Relaxed surfaces of OsS2Si2 (P21/c)

Miller indices refer to the conventional cell with roughly a = 4.8 Å, b = 4.7 Å, c = 7.2 Å, beta = 99.5°. A slab's termination, or an adsorbate's site, needn't be the most stable one. Unless it was free, the lattice is the bulk crystal's, which may come from another functional.

A (010) slab (12 Os, 24 S and 24 Si atoms), relaxed in r2SCAN:
60
Lattice="4.7472 0 0 -2.3341 14.2392 0 0 0 28.682" pbc="T T F"
S 0.603 2.054 7.71
S -0.758 11.872 7.803
S 0.565 5.086 7.885
Os -0.899 14.181 8.231
Si 1.918 3.484 8.536
S -0.524 8.832 8.538
Si 1.438 13.891 8.511
Si 1.933 6.637 8.705
Si 0.728 10.569 8.762
Os -0.495 3.566 9.489
Os -1.706 10.639 9.666
Si 0.451 7.645 10.235
Si 1.626 0.472 10.361
S 2.851 5.422 10.429
S 1.714 12.595 10.48
S 3.444 1.764 11.017
Si 1.129 4.122 11.146
S 2.2 8.873 11.09
Si -0.027 11.303 11.211
Os 0.035 0.016 12.028
Os 3.58 7.118 11.95
Si 2.527 2.974 12.663
Si 1.34 10.11 12.7
S 0.189 5.303 12.814
S -0.972 12.446 12.887
S -0.397 8.896 13.432
S 0.802 1.795 13.478
Si 1.904 6.532 13.556
Si 0.741 13.682 13.628
Os -0.584 3.56 14.341
Os -1.751 10.679 14.341
Si 1.676 0.587 15.126
Si 0.505 7.677 15.054
S 2.778 5.325 15.204
S 1.643 12.462 15.25
S 2.218 8.913 15.795
S 3.392 1.817 15.868
Si 1.054 4.145 16.019
Si -0.094 11.249 15.982
Os 0 0.002 16.732
Os 3.545 7.103 16.653
Si 2.451 2.998 17.536
Si 1.273 10.056 17.471
S -0.954 12.486 17.592
S 0.137 5.355 17.665
S -0.468 8.764 18.202
S 0.729 1.697 18.253
Si 1.954 6.647 18.321
Si 0.796 13.714 18.447
Os 2.952 10.719 19.016
Os 4.076 3.554 19.193
Si 0.519 10.79 19.92
Si 1.647 0.483 19.977
Si 1.662 3.636 20.146
S 1.77 12.527 20.144
Si -0.192 7.468 20.171
Os 2.145 7.177 20.451
S 3.015 2.033 20.797
S 2.005 9.487 20.879
S 2.977 5.066 20.972

A (010) slab (6 Os, 12 S and 12 Si atoms), relaxed in r2SCAN:
30
Lattice="4.7472 0 0 -1.167 7.1196 0 0 0 28.0747" pbc="T T F"
S 3.192 1.448 7.097
Si 2.096 4.99 7.758
Os 3.234 6.912 8.183
Si 2.669 2.83 8.639
S 0.127 5.254 8.937
S 0.77 1.826 9.495
Si 1.795 6.505 9.837
Os 4.146 3.522 10.439
Si 1.578 0.643 11.197
S 2.77 5.295 11.387
S 3.338 1.8 11.946
Si 1.033 4.089 12.099
Os 4.689 0 12.84
Si 2.437 2.979 13.611
S 0.134 5.316 13.729
S 0.717 1.756 14.345
Si 1.854 6.539 14.464
Os 4.105 3.56 15.235
Si 1.616 0.53 15.976
S 2.754 5.36 16.129
S 3.353 1.735 16.687
Si 0.994 4.203 16.878
Os 3.562 7.082 17.636
Si 2.379 2.946 18.238
S 0.187 5.386 18.58
S 0.711 1.694 19.138
Si 2.085 6.39 19.436
Os 3.818 3.352 19.892
Si 2.679 1.43 20.317
S 2.609 5.008 20.977

A (111) slab (8 Os, 16 S and 16 Si atoms), relaxed in r2SCAN:
40
Lattice="6.7278 0 0 2.5546 8.2615 0 0 0 24.3249" pbc="T T F"
Si 2.187 0.025 6.935
S 2.879 5.673 7.177
S 6.467 5.472 7.44
Os 8.011 7.234 8.004
S 0.355 0.785 8.089
Si 2.329 3.759 8.096
Os 6.707 3.235 8.184
S 3.857 0.613 8.348
Si 4.41 2.674 8.27
Si 4.667 6.382 8.327
Si 1.043 1.363 10.157
S 3.031 4.107 10.242
S 6.231 4.189 10.217
Si 8.072 6.864 10.211
Os 3.416 1.723 10.576
Os 4.632 5.849 10.709
Si 5.74 2.178 10.964
S 6.233 7.649 11.186
Si 8.012 4.839 11.367
S 3.089 7.627 11.359
S 2.844 2.341 12.966
Si 4.649 5.129 12.958
S 6.427 2.319 13.139
Si 6.921 7.79 13.361
Os 1.3 4.119 13.615
Os 9.245 8.245 13.749
Si 4.588 3.104 14.114
S 6.429 5.779 14.108
S 2.902 5.861 14.082
Si 2.335 0.344 14.168
S 6.248 1.094 15.977
Si 1.266 3.586 15.998
Os 5.953 6.733 16.141
Si 8.251 7.294 16.055
S 3.023 0.922 16.236
Si 3.603 6.209 16.229
Os 4.65 2.734 16.321
S 6.194 4.496 16.885
S 3.054 4.295 17.148
Si 1.192 1.682 17.39

A (30-2) slab (14 Os, 28 S and 28 Si atoms), relaxed in r2SCAN:
70
Lattice="4.7673 0 0 0 22.1837 0 0 0 25.0449" pbc="T T F"
S 0.196 19.542 6.916
S 0.924 8.702 7.277
Si 4.575 3.791 7.869
Si 2.438 14.872 7.96
Os 1.271 21.425 8.043
Si 3.595 20.903 8.123
S 3.492 16.678 8.381
S 3.461 5.669 8.451
Si 4.25 9.921 8.462
Os 2.371 3.448 8.783
Os 4.687 14.506 8.835
S 1.065 1.435 8.922
Si 1.54 7.49 8.892
Si 1.035 19.18 8.913
S 1.322 12.503 8.96
Si 3.954 2.265 10.044
S 3.303 8.465 9.959
S 3.886 19.617 10.035
Si 3.092 13.34 10.103
Os 2.413 17.784 10.247
Os 4.695 6.565 10.325
Si 0.796 10.771 10.259
Si 1.403 21.856 10.313
S 0.921 15.858 10.493
S 1.379 4.675 10.555
S 3.192 0.573 11.374
S 3.889 11.689 11.443
Si 3.058 5.539 11.715
Si 3.984 16.672 11.657
Si 0.657 2.95 11.756
Os 2.399 9.819 11.787
Si 1.622 14.094 11.776
Os 4.682 20.945 11.869
S 0.897 7.903 12.091
S 1.428 19.036 12.094
S 3.812 3.852 12.951
S 3.281 14.986 12.954
Os 2.298 1.943 13.176
Si 4.006 8.795 13.268
Os 0.015 13.07 13.258
Si 0.674 17.349 13.33
Si 3.041 19.938 13.289
Si 1.6 6.216 13.388
S 1.505 11.2 13.602
S 0.808 0.131 13.671
S 3.763 18.214 14.49
S 3.305 7.031 14.552
Si 3.787 1.033 14.732
Os 2.312 16.323 14.72
Os 0.03 5.104 14.798
Si 3.18 12.118 14.786
Si 0.708 9.549 14.942
S 1.502 3.271 15.01
Si 1.571 20.623 15.001
S 0.919 14.424 15.086
Si 3.418 3.709 16.132
S 3.706 10.386 16.085
S 3.449 21.453 16.123
Os 2.303 8.382 16.21
Si 3.923 15.398 16.153
Os 4.754 19.44 16.262
Si 1.867 12.967 16.583
S 1.078 17.22 16.594
S 1.108 6.211 16.664
Si 1.212 1.986 16.922
Os 3.654 1.464 17.002
Si 0.055 8.016 17.085
Si 2.191 19.097 17.176
S 3.307 14.186 17.768
S 2.579 3.346 18.128

A (10-1) slab (6 Os, 12 S and 12 Si atoms), relaxed in r2SCAN:
30
Lattice="4.7673 0 0 0 7.9691 0 0 0 27.4682" pbc="T T F"
Si 4.671 3.487 7.625
S 1.203 0.935 8.258
Os 2.525 3.03 8.568
S 3.556 5.269 8.586
Si 1.671 7.051 9.388
Si 4.178 1.685 9.566
S 1.5 3.941 10.51
Os 0.029 5.879 10.573
S 3.377 7.78 10.605
Si 0.811 2.046 11.422
Si 3.168 4.59 11.822
Os 2.443 0.79 12.65
S 0.967 6.826 12.579
S 3.935 2.715 12.774
Si 1.689 4.96 13.588
Si 4.072 7.499 13.881
S 1.551 1.774 14.694
Os 0.059 3.699 14.818
S 3.351 5.632 14.89
Si 0.785 7.868 15.647
Si 3.195 2.443 16.047
S 0.993 4.678 16.863
Os 2.413 6.579 16.895
S 3.884 0.548 16.958
Si 1.794 2.805 17.902
Si 4.055 5.408 18.08
Os 0.142 1.459 18.9
S 1.172 7.189 18.882
S 3.587 3.554 19.21
Si 2.288 1.002 19.843
